Relaxed point defects in YZr2N3 (I4/mmm)

Each is one defect in a periodic cell, named by the atoms that it adds and removes. Nearby atoms may have rearranged, and its site needn't be the most stable one. Unless it was free, the lattice is the bulk crystal's, which may come from another functional.

One interstitial Fe atom (FeN36Y12Zr24), relaxed in LDA with the lattice free:
73
Lattice="-6.6009 6.5532 0.024 -1.6829 -8.1989 6.9131 1.6312 8.1975 6.8989" pbc="T T T"
Y -3.284 3.275 0.029
N -4.958 4.887 0.043
Y -6.594 6.541 0.055
Zr -1.589 1.736 2.282
Zr -4.931 8.205 2.346
N -3.275 -0.014 2.444
Zr -4.948 1.616 2.354
N -6.58 3.245 2.396
N -3.273 3.253 2.394
N 0.04 3.314 2.368
Zr -4.918 4.897 2.353
N -6.496 6.551 2.389
N -3.283 6.562 2.422
Fe -2.033 0.046 4.058
N -1.527 -1.728 4.509
N -1.448 1.763 4.515
N -5.05 1.739 4.603
Zr -6.619 3.273 4.629
Zr -3.285 3.308 4.623
Zr 0.022 3.302 4.608
N -4.891 4.875 4.588
N -1.627 4.904 4.567
Zr -3.237 6.557 4.645
N -4.882 8.228 4.591
Zr -6.337 6.554 4.67
Zr -3.898 -0.02 4.897
N -3.312 -6.554 6.931
Y -1.672 -4.895 6.922
N -3.317 -3.259 6.931
Y -1.677 -1.592 6.86
Y -1.662 1.596 6.858
N -3.295 3.247 6.926
N -0.009 3.254 6.918
Y -1.648 4.894 6.932
N 0.003 6.537 6.923
N -6.569 6.553 6.949
Y -4.949 11.451 6.938
Y -5.031 -1.694 7.013
N -6.647 -0.006 6.98
N -3.43 0.002 7.04
Y -5.026 1.689 7.018
N -6.648 3.315 6.952
Y -4.932 4.906 6.961
N -3.282 6.548 6.964
Y -4.926 8.196 6.97
Y -1.636 8.189 6.962
N -3.286 9.831 6.968
Zr -3.294 -3.252 9.243
Zr -0.026 3.242 9.225
Zr -3.309 3.27 9.245
Zr -6.624 6.541 9.243
Zr 0.015 6.476 9.193
N -1.674 -1.621 9.267
Zr -3.322 -0.001 9.253
N -4.968 1.645 9.332
N -1.678 1.619 9.27
Zr -6.632 3.302 9.261
N -4.977 4.909 9.312
N -1.665 4.916 9.292
Zr -3.335 6.538 9.253
N -4.978 8.174 9.314
Zr -1.681 -1.628 11.532
N -3.318 0.001 11.498
N -0.059 -0.028 11.461
Zr -4.955 1.626 11.539
Zr -1.683 1.63 11.529
N -6.634 3.272 11.486
N -3.323 3.272 11.474
N -0.055 3.302 11.461
Zr -4.993 4.883 11.535
Zr -1.679 4.868 11.523
N -3.436 6.429 11.498
Zr -5.13 8.18 11.548
